Relaxed structures: P63/mmc Er(0001) on Fddd RuAl2(001)

7 cells of Er(0001) on 4 of RuAl2(001), with [5-4-10] along [110]; the film is strained by −0.4% and −2.6% in the plane and +1.4% along its normal. The learned potential PET-MAD placed the film on the substrate, for up to three pairs of terminations. DFT then relaxed up to 6 Å on each side of the interface, with the rest of the substrate held and the rest of the film rigid, and the same atoms of each slab alone.

The interface (Al88Er35Ru44), relaxed in r2SCAN+rVV10:
167
Lattice="9.2459 0 0 4.4688 8.0941 0 0 0 50.4" pbc="T T F"
Al 3.486 0.654 7.08
Al 8.109 0.654 7.08
Al 3.365 3.387 7.077
Al 7.988 3.387 7.077
Al 5.72 4.701 7.08
Al 10.343 4.701 7.08
Al 5.599 7.434 7.077
Al 10.222 7.434 7.077
Ru 1.117 2.02 7.278
Ru 5.74 2.02 7.278
Ru 3.351 6.067 7.278
Ru 7.974 6.067 7.278
Al 2.26 1.321 9.346
Al 6.883 1.321 9.346
Al 4.587 2.719 9.344
Al 9.21 2.719 9.344
Al 4.494 5.368 9.346
Al 9.117 5.368 9.346
Al 6.821 6.766 9.344
Al 11.444 6.766 9.344
Ru 2.232 4.043 9.423
Ru 6.855 4.043 9.423
Ru 4.466 8.09 9.423
Ru 9.089 8.09 9.423
Al 4.566 1.334 11.551
Al 9.189 1.334 11.551
Al 2.29 2.709 11.551
Al 6.913 2.709 11.551
Ru 4.545 4.045 11.581
Ru 9.168 4.045 11.581
Al 6.8 5.381 11.551
Al 11.423 5.381 11.551
Al 4.525 6.756 11.551
Al 9.148 6.756 11.551
Ru 6.779 8.092 11.581
Ru 11.402 8.092 11.581
Al 1.172 0.692 13.742
Al 5.795 0.692 13.742
Ru 3.429 2.024 13.742
Ru 8.052 2.024 13.742
Al 5.686 3.356 13.742
Al 10.309 3.356 13.742
Al 3.406 4.739 13.742
Al 8.029 4.739 13.742
Ru 5.663 6.071 13.742
Ru 10.286 6.071 13.742
Al 7.92 7.403 13.742
Al 12.543 7.403 13.742
Al 3.483 0.692 15.935
Al 8.106 0.692 15.935
Ru 1.117 2.024 15.935
Ru 5.74 2.024 15.935
Al 3.374 3.356 15.935
Al 7.997 3.356 15.935
Al 5.718 4.739 15.935
Al 10.341 4.739 15.935
Ru 3.352 6.071 15.935
Ru 7.975 6.071 15.935
Al 5.609 7.403 15.935
Al 10.232 7.403 15.935
Ru 0 0 18.128
Ru 4.623 0 18.128
Al 2.257 1.332 18.128
Al 6.88 1.332 18.128
Al 4.6 2.715 18.128
Al 9.223 2.715 18.128
Ru 2.234 4.047 18.128
Ru 6.857 4.047 18.128
Al 4.492 5.379 18.128
Al 9.114 5.379 18.128
Al 6.835 6.762 18.128
Al 11.458 6.762 18.128
Ru 2.312 0 20.321
Ru 6.934 0 20.321
Al 4.569 1.332 20.321
Al 9.191 1.332 20.321
Al 2.289 2.715 20.321
Al 6.912 2.715 20.321
Ru 4.546 4.047 20.321
Ru 9.169 4.047 20.321
Al 6.803 5.379 20.321
Al 11.426 5.379 20.321
Al 4.523 6.762 20.321
Al 9.146 6.762 20.321
Al 1.172 0.692 22.514
Al 5.795 0.692 22.514
Ru 3.429 2.024 22.514
Ru 8.052 2.024 22.514
Al 5.686 3.356 22.514
Al 10.309 3.356 22.514
Al 3.406 4.739 22.514
Al 8.029 4.739 22.514
Ru 5.663 6.071 22.514
Ru 10.286 6.071 22.514
Al 7.92 7.403 22.514
Al 12.543 7.403 22.514
Al 3.467 0.7 24.731
Al 8.105 0.691 24.705
Ru 1.117 2.023 24.711
Ru 5.739 2.024 24.713
Al 8.012 3.346 24.732
Al 3.377 3.354 24.709
Al 5.742 4.733 24.693
Al 10.329 4.74 24.708
Ru 3.351 6.071 24.689
Ru 7.974 6.071 24.719
Al 5.621 7.401 24.711
Al 10.206 7.408 24.695
Al 4.472 5.332 26.839
Al 11.475 6.807 26.839
Ru 0.02 0.014 26.875
Ru 4.624 0.007 26.927
Al 6.887 1.357 26.913
Al 4.589 2.686 26.926
Ru 6.851 4.042 26.924
Ru 11.458 4.034 26.872
Al 9.12 5.392 26.935
Al 6.828 6.747 26.941
Al 2.26 1.341 26.963
Al 9.219 2.702 26.964
Al 11.436 5.423 28.958
Al 4.505 6.717 28.957
Ru 4.491 4.075 29.064
Ru 9.154 4.094 29.141
Ru 11.451 8.074 29.06
Al 9.276 1.207 29.192
Al 4.563 1.343 29.184
Al 6.918 2.7 29.152
Al 2.203 2.839 29.18
Al 6.799 5.33 29.186
Al 9.149 6.804 29.176
Ru 6.794 8.043 29.15
Er 6.203 0.289 31.683
Er 2.686 1.328 31.691
Er 8.742 2.746 31.692
Er 5.309 3.689 31.666
Er 11.272 4.923 31.765
Er 4.706 7.179 31.769
Er 7.955 6.104 31.88
Er 8.139 0.661 34.541
Er 4.786 1.778 34.466
Er 10.721 2.989 34.52
Er 4.061 5.279 34.531
Er 9.988 6.439 34.536
Er 7.364 4.126 34.554
Er 6.642 7.615 34.605
Er 6.109 0.271 37.296
Er 2.785 1.428 37.296
Er 8.707 2.584 37.296
Er 5.383 3.74 37.296
Er 11.305 4.896 37.296
Er 7.98 6.053 37.296
Er 4.656 7.209 37.296
Er 8.097 0.648 40.224
Er 4.773 1.804 40.224
Er 10.695 2.961 40.224
Er 7.371 4.117 40.224
Er 4.046 5.273 40.224
Er 9.968 6.429 40.224
Er 6.644 7.586 40.224
Er 6.088 0.281 43.03
Er 2.764 1.437 43.03
Er 8.686 2.593 43.03
Er 5.362 3.75 43.03
Er 11.284 4.906 43.03
Er 7.96 6.062 43.03
Er 4.636 7.219 43.03

The strained slab of P63/mmc Er(0001) alone (Er35), relaxed in r2SCAN+rVV10:
35
Lattice="9.2459 0 0 4.4688 8.0941 0 0 0 25.6" pbc="T T F"
Er 6.075 0.3 7.264
Er 2.751 1.456 7.264
Er 8.673 2.613 7.264
Er 5.349 3.769 7.264
Er 11.27 4.925 7.264
Er 7.946 6.082 7.264
Er 4.622 7.238 7.264
Er 8.082 0.663 10.007
Er 4.758 1.82 10.007
Er 10.68 2.976 10.007
Er 7.356 4.132 10.007
Er 4.032 5.289 10.007
Er 9.954 6.445 10.007
Er 6.63 7.601 10.007
Er 6.105 0.285 12.802
Er 2.78 1.441 12.802
Er 8.702 2.598 12.802
Er 5.378 3.754 12.802
Er 11.3 4.91 12.802
Er 7.976 6.066 12.802
Er 4.652 7.223 12.802
Er 8.092 0.662 15.729
Er 4.768 1.818 15.729
Er 10.69 2.974 15.729
Er 7.366 4.131 15.729
Er 4.042 5.287 15.729
Er 9.963 6.443 15.729
Er 6.639 7.599 15.729
Er 6.084 0.294 18.535
Er 2.76 1.451 18.535
Er 8.681 2.607 18.535
Er 5.357 3.763 18.535
Er 11.279 4.92 18.535
Er 7.955 6.076 18.535
Er 4.631 7.232 18.535
